Relaxed structures from a DFT study of these cases:
- a Si dangling bond (backed by three O) with added NH2 near the interface of SiO2 on Si(001)
- a Si dangling bond (backed by three O) near the interface of SiO2 on Si(001)

They can include metastable forms and reference structures, such as a clean host or a free molecule. Learned potentials proposed many of the starting structures, and made any amorphous part.

A periodic cell (H7NO86Si166), relaxed in HSE06:
260
Lattice="12.1738 0 0 0 12.1738 0 -0.3008 0.1299 29.8115" pbc="T T T"
O 0.973 8.329 0.035
O 5.982 6.08 0.13
Si 9.374 11.259 0.133
O 3.823 1.376 0.25
Si 2.466 8.953 0.424
O 10.436 10.112 0.515
Si 2.272 0.92 0.569
Si 4.492 5.556 0.647
Si 5.303 1.914 0.717
Si 7.468 6.624 0.693
Si 11.731 7.683 0.658
Si 7.132 10.569 0.654
Si 11.912 3.912 0.767
Si 9.566 3.294 0.928
O 9.871 0.326 1.023
Si 2.331 10.98 1.708
Si 3.524 7.341 1.838
Si 6.122 0.076 1.948
Si 10.917 9.437 1.949
Si 1.123 2.434 1.971
Si 12.106 5.874 2.007
Si 7.211 8.593 1.954
Si 4.829 3.738 2.077
Si 8.419 4.976 2.061
Si 9.664 1.4 2.241
Si 0.524 10.417 3.187
Si 4.181 11.559 3.165
Si 2.928 3.145 3.327
Si 1.772 6.644 3.275
Si 5.329 8.012 3.254
Si 6.645 4.287 3.424
Si 10.253 5.561 3.407
Si 9.046 9.095 3.35
Si 7.809 0.69 3.455
Si 11.588 1.781 3.464
Si 3.55 1.223 4.571
Si 1.131 8.55 4.558
Si 4.755 9.805 4.644
Si 10.88 3.68 4.702
Si 2.369 4.919 4.733
Si 5.994 6.182 4.652
Si 8.445 10.962 4.685
Si -0.046 12.11 4.739
Si 7.206 2.486 4.8
Si 9.656 7.347 4.778
Si 1.784 0.614 6.025
Si 5.332 1.838 6.028
Si 4.205 5.534 6.048
Si 11.527 7.975 6.031
Si 2.933 9.159 5.984
Si 6.596 10.37 6.022
Si 9.067 3.077 6.085
Si 0.523 4.309 6.052
Si 7.8 6.739 6.068
Si 10.262 11.559 6.058
Si 9.667 1.233 7.402
Si 1.143 2.458 7.371
Si 4.776 3.68 7.386
Si 8.428 4.906 7.417
Si -0.073 6.137 7.395
Si 3.568 7.357 7.385
Si 7.204 8.562 7.416
Si 10.879 9.759 7.426
Si 2.357 10.97 7.386
Si 5.984 12.199 7.383
Si 7.82 0.644 8.734
Si 11.492 1.863 8.742
Si 2.955 3.083 8.74
Si 10.268 5.526 8.748
Si 1.752 6.729 8.749
Si 4.171 11.578 8.749
Si 6.598 4.276 8.758
Si 5.387 7.942 8.771
Si 9.041 9.148 8.774
Si 0.529 10.4 8.759
Si -0.08 0.06 10.114
Si 3.558 1.251 10.089
Si 7.228 2.463 10.112
Si 10.893 3.696 10.102
Si 2.369 4.902 10.11
Si 5.983 6.095 10.13
Si 9.632 7.307 10.132
Si 1.119 8.552 10.088
Si 4.782 9.771 10.115
Si 8.431 11.003 10.097
Si 5.386 1.852 11.442
Si 11.473 7.931 11.448
Si 2.944 9.14 11.434
Si 10.252 11.635 11.45
Si 1.74 0.668 11.474
Si 9.057 3.109 11.46
Si 0.562 4.281 11.464
Si 4.166 5.496 11.516
Si 7.809 6.68 11.503
Si 6.606 10.405 11.456
Si 5.994 0.059 12.822
Si 9.671 1.306 12.816
Si 4.8 3.641 12.848
Si -0.043 6.107 12.797
Si 3.526 7.349 12.843
Si 7.18 8.554 12.775
Si 10.824 9.772 12.752
Si 2.325 10.965 12.752
Si 1.18 2.49 12.882
Si 8.438 4.866 12.912
Si 8.982 9.207 14.1
Si 0.493 10.327 14.068
Si 4.133 11.557 14.11
Si 7.821 0.762 14.16
Si 11.488 1.914 14.199
Si 10.347 5.52 14.174
Si 1.729 6.696 14.232
Si 5.367 7.983 14.151
Si 3.038 3.017 14.281
Si 6.573 4.227 14.275
Si 9.708 7.414 15.416
Si 8.362 11.072 15.42
Si -0.109 12.156 15.392
Si 5.971 6.169 15.474
Si 1.046 8.547 15.533
Si 4.764 9.791 15.527
Si 3.583 1.097 15.608
Si 10.917 3.725 15.624
Si 2.493 4.899 15.594
Si 7.142 2.401 15.757
Si 7.933 6.611 16.638
Si 10.277 11.439 16.698
Si 1.765 0.097 16.778
Si 2.825 9.35 16.795
Si 6.43 10.932 16.754
Si 8.889 3.58 16.884
Si 0.673 4.331 16.924
Si 11.247 8.465 16.86
Si 5.52 1.038 16.989
Si 4.298 5.585 16.993
O 8.302 5.092 17.119
O 10.745 9.964 17.228
O 2.293 10.811 17.315
O 0.393 5.774 17.616
H 4.783 4.355 17.687
H 10.038 0.148 17.87
O 7.829 7.649 17.89
O 3.064 8.423 18.134
O 1.25 0.757 18.177
O 1.031 3.336 18.169
O 6.865 10.172 18.152
O 9.245 3.147 18.422
O 11.347 7.856 18.369
Si 4.132 7.298 18.642
Si 7.008 8.692 18.8
Si 11.731 6.376 18.858
O 5.521 8.088 18.944
Si 1.57 2.084 19.025
O 10.396 5.503 19.052
Si 4.571 1.305 19.196
O 3.178 2.177 19.221
Si 9.674 4.176 19.608
H 1.726 10.664 19.695
O 4.238 11.991 19.798
O 3.736 6.647 20.08
O 5.608 2.064 20.18
O 0.476 6.43 20.162
O 7.815 8.846 20.187
O 0.765 1.955 20.426
O 10.751 3.407 20.495
O 8.399 4.643 20.451
N 1.901 10.772 20.685
O 6.078 5.741 20.809
O 10.584 0.862 21.142
O 7.988 1.455 21.093
H 1.127 11.275 21.096
Si 3.452 11.37 21.096
Si 11.525 2.192 21.175
O 8.711 11.144 21.158
Si 4.684 6.359 21.368
H 1.778 8.953 21.428
Si 6.53 2.005 21.504
Si 7.254 4.917 21.531
Si 8.13 9.683 21.533
Si 9.103 0.439 21.669
Si 0.608 7.013 21.661
O 4.305 10.161 21.721
O 1.792 8.072 21.851
O 11.343 7.647 22.034
O 6.694 3.501 22.085
O 3.313 0.349 22.224
O 5.035 7.701 22.184
O 4.013 5.228 22.305
O 6.766 9.755 22.373
O 9.233 9.011 22.473
O 5.838 1.061 22.633
O 0.877 5.732 22.608
Si 5.259 9.237 22.613
O 11.784 2.64 22.705
O 7.761 5.792 22.795
Si 4.319 1.131 23.216
O 3.893 2.679 23.174
O 9.965 4.547 23.197
Si 10.408 8.213 23.203
O 9.044 0.556 23.283
Si 3.89 4.232 23.567
Si 11.022 3.511 23.838
Si 8.96 5.625 23.863
Si 1.115 5.333 24.144
O 9.745 7.015 24.072
O 11.283 9.128 24.221
O 4.993 9.397 24.21
O 2.478 4.509 24.285
O 11.309 0.228 24.479
Si 9.868 0.943 24.608
O 4.236 0.451 24.689
O -0.065 4.354 24.678
O 5.058 4.509 24.66
O 10.148 2.523 24.765
O 1.169 6.676 25.02
O 1.698 11.979 24.981
O 4.802 7.037 25.174
O 8.429 5.102 25.288
Si 5.434 8.49 25.479
O 7.058 8.486 25.64
Si 0.225 12.137 25.628
Si 11.182 9.35 25.83
Si 3.088 12.268 25.774
O 9.082 0.46 25.91
Si 4.957 5.589 25.86
O 9.593 9.393 26.101
O -0.246 10.724 26.297
Si 1.136 7.364 26.473
O 2.263 8.521 26.525
O 0.322 1.286 26.597
O 11.875 8.111 26.627
Si 8.081 9.259 26.636
O 2.911 1.382 26.747
O 6.296 5.712 26.74
O 3.315 11 26.74
Si 7.771 5.063 26.754
O 3.702 5.188 26.774
O 7.485 10.754 26.821
O 4.815 8.972 26.899
O 7.485 3.545 27.207
Si 8.301 12.097 27.197
Si 3.323 9.478 27.274
Si 1.563 1.911 27.48
O 1.754 3.531 27.639
O 1.41 6.186 27.57
O 7.295 1.034 27.776
Si 2.494 4.985 27.813
O 8.731 5.88 27.776
O 8.18 8.476 28.044
Si 7.299 2.512 28.426
O 9.336 11.725 28.379
Si 8.742 7.154 28.808
O 1.285 1.201 28.91
O 3.014 9.392 28.862
H -0.167 4.276 29.168
H 6.044 10.484 29.224
O 5.903 2.59 29.259
O 3.171 5.164 29.277
O 8.56 2.811 29.382
O 10.266 7.424 29.351
